Relaxed surfaces of Ti3NbC4 (Cmmm)

Miller indices refer to the conventional cell with roughly a = 6.2 Å, b = 8.7 Å, c = 3.1 Å. A slab's termination, or an adsorbate's site, needn't be the most stable one. Unless it was free, the lattice is the bulk crystal's, which may come from another functional.

A (201) slab (20 C, 5 Nb and 15 Ti atoms), relaxed in r2SCAN+rVV10:
40
Lattice="6.1679 0 0 0.01 6.1679 0 0 0 23.5431" pbc="T T F"
C 1.557 1.554 7.385
C 4.622 1.554 7.396
C 1.562 4.619 7.396
C 4.626 4.619 7.377
Nb 0.01 0.01 7.511
Ti 3.082 0.008 7.514
Ti 0.013 3.082 7.514
Ti 3.085 3.08 7.51
C 0.015 0.014 9.571
C 3.074 0.012 9.578
Ti 1.55 1.548 9.626
Ti 4.627 1.546 9.628
C 0.017 3.074 9.578
C 3.077 3.072 9.556
Ti 1.554 4.624 9.628
Nb 4.629 4.622 9.631
C 1.53 1.528 11.749
Ti 0 0 11.772
Ti 3.084 0 11.772
C 4.641 1.529 11.772
Ti 0.005 3.084 11.772
Nb 3.089 3.084 11.772
C 1.537 4.639 11.772
C 4.648 4.64 11.794
Nb 1.548 1.546 13.912
Ti 4.624 1.544 13.916
Ti 1.551 4.622 13.916
Ti 4.628 4.62 13.917
C 3.101 3.096 13.987
C 6.161 3.094 13.965
C 3.104 6.156 13.965
C 6.163 6.153 13.972
Ti 3.092 3.087 16.033
Ti 6.165 3.086 16.029
Ti 3.096 6.16 16.029
Nb 6.168 6.158 16.032
C 4.616 1.549 16.147
C 1.556 4.614 16.147
C 1.552 1.549 16.166
C 4.621 4.614 16.158

A (201) slab with C2NbTi3 beyond the crystal's formula (38 C, 10 Nb and 30 Ti atoms), relaxed in r2SCAN+rVV10:
78
Lattice="8.7156 0 0 0 8.7298 0 0 0 23.5431" pbc="T T F"
C 4.331 2.145 7.336
C 0.033 2.158 7.331
C 0.027 6.558 7.332
C 4.325 6.586 7.334
C 2.165 4.361 7.415
C 6.554 4.362 7.389
C 6.536 8.727 7.425
Ti 4.48 0.008 7.505
Ti 6.529 2.221 7.52
Ti 2.185 2.31 7.508
Nb 4.395 4.354 7.518
Ti 8.688 4.369 7.512
Ti 2.165 6.413 7.507
Ti 6.54 6.502 7.52
Nb 8.589 8.715 7.499
C 4.351 0.017 9.543
Nb 0.003 2.19 9.624
C 2.194 2.178 9.569
Ti 4.354 2.174 9.623
C 6.521 2.186 9.587
C 4.363 4.344 9.578
Ti 2.176 4.364 9.642
Ti 6.542 4.364 9.634
C 8.713 4.384 9.56
Ti 0.001 6.539 9.623
C 2.161 6.55 9.568
C 6.551 6.542 9.587
Nb 4.352 6.555 9.624
Ti 6.533 8.729 9.647
C 8.71 8.71 9.561
Ti 2.174 -0.001 9.692
C 2.159 0 11.746
C 4.358 2.201 11.749
C 0 6.57 11.75
Ti 0 0 11.772
Nb 4.358 0 11.772
C 6.557 0 11.797
C 0 2.16 11.793
Ti 2.179 2.196 11.775
Ti 6.537 2.195 11.768
Nb 0 4.365 11.772
C 2.197 4.365 11.774
Ti 4.358 4.365 11.772
C 6.519 4.365 11.769
Ti 2.178 6.534 11.775
C 4.358 6.529 11.794
Ti 6.537 6.534 11.768
Ti 2.183 0.001 13.897
Ti 6.541 0.001 13.852
Nb 4.363 2.175 13.92
Ti 8.715 2.191 13.92
Ti 2.173 4.366 13.909
Ti 6.54 4.366 13.901
Nb 8.713 6.54 13.919
Ti 4.361 6.556 13.92
C 0.006 0.02 13.982
C 2.164 2.188 13.956
C 6.555 2.18 13.975
C 0.003 4.346 13.983
C 4.353 4.386 13.965
C 2.195 6.544 13.956
C 6.522 6.552 13.974
C 4.365 8.712 14
Nb 0.126 0.015 16.044
Ti 2.175 2.228 16.023
Ti 6.551 2.317 16.036
Ti 0.028 4.361 16.031
Nb 4.32 4.376 16.025
Ti 6.531 6.42 16.035
Ti 2.187 6.509 16.023
Ti 4.235 8.722 16.038
C 2.18 0.003 16.118
C 6.55 4.368 16.129
C 4.391 2.144 16.209
C 8.689 2.172 16.211
C 2.161 4.368 16.154
C 4.384 6.585 16.207
C 8.682 6.572 16.212

A (201) slab with NbTi3 beyond the crystal's formula (36 C, 10 Nb and 30 Ti atoms), relaxed in r2SCAN+rVV10:
76
Lattice="8.7156 0 0 0 8.7298 0 0 0 23.5431" pbc="T T F"
C 8.69 2.218 7.338
C 4.357 2.188 7.376
C 2.191 4.363 7.378
C 8.705 6.529 7.367
C 2.216 8.702 7.354
C 6.518 8.713 7.373
Nb 0.033 0.022 7.526
Ti 4.332 0.106 7.515
Ti 2.155 2.148 7.535
Ti 6.56 2.067 7.524
Nb 4.245 4.244 7.487
Ti 0.108 4.347 7.511
Ti 2.07 6.579 7.526
Ti 6.655 6.659 7.491
C 4.356 0.014 9.55
C 4.363 4.347 9.541
C 8.712 4.379 9.546
C 6.545 6.538 9.538
Ti 2.184 -0.001 9.645
Nb 0 2.189 9.645
C 2.191 2.175 9.6
Ti 4.357 2.178 9.645
C 6.523 2.18 9.574
Ti 2.179 4.362 9.644
C 2.162 6.548 9.577
Ti 8.712 6.541 9.638
C 0.006 8.714 9.586
Ti 6.534 8.724 9.641
Ti 6.533 4.365 9.692
Nb 4.36 6.546 9.679
C 0 6.566 11.746
Ti 0 0 11.772
C 2.163 0 11.772
Nb 4.358 0 11.772
C 6.553 0 11.771
C 0 2.164 11.797
Ti 2.17 2.175 11.767
C 4.361 2.204 11.775
Ti 6.548 2.172 11.774
Nb 0 4.365 11.772
C 2.198 4.367 11.79
Ti 4.358 4.365 11.772
C 6.518 4.363 11.753
C 4.355 6.526 11.768
Ti 2.167 6.558 11.769
Ti 6.546 6.555 11.776
Ti 2.182 0.006 13.902
Ti 6.532 0.001 13.898
Ti 0.003 2.189 13.905
Nb 4.356 2.184 13.865
Ti 2.183 4.365 13.851
Ti 6.537 4.368 13.899
Nb 0 6.541 13.898
Ti 4.359 6.552 13.898
C 6.525 6.555 13.943
C 8.71 0.016 13.957
C 2.17 2.191 14.005
C 6.554 2.182 13.966
C 0.004 4.35 13.997
C 4.353 4.383 14.002
C 2.193 6.55 13.969
C 4.36 8.715 13.993
Ti 6.645 2.151 16.017
Ti 8.608 4.383 16.032
Ti 6.561 6.582 16.009
Ti 2.155 6.663 16.019
Ti 4.384 8.624 16.028
Nb 8.682 8.708 16.017
Ti 2.06 2.071 16.052
Nb 4.471 4.486 16.056
C 2.198 0.017 16.17
C 6.5 0.028 16.19
C 0.01 2.201 16.176
C 6.525 4.367 16.165
C 0.026 6.512 16.205
C 4.359 6.542 16.167
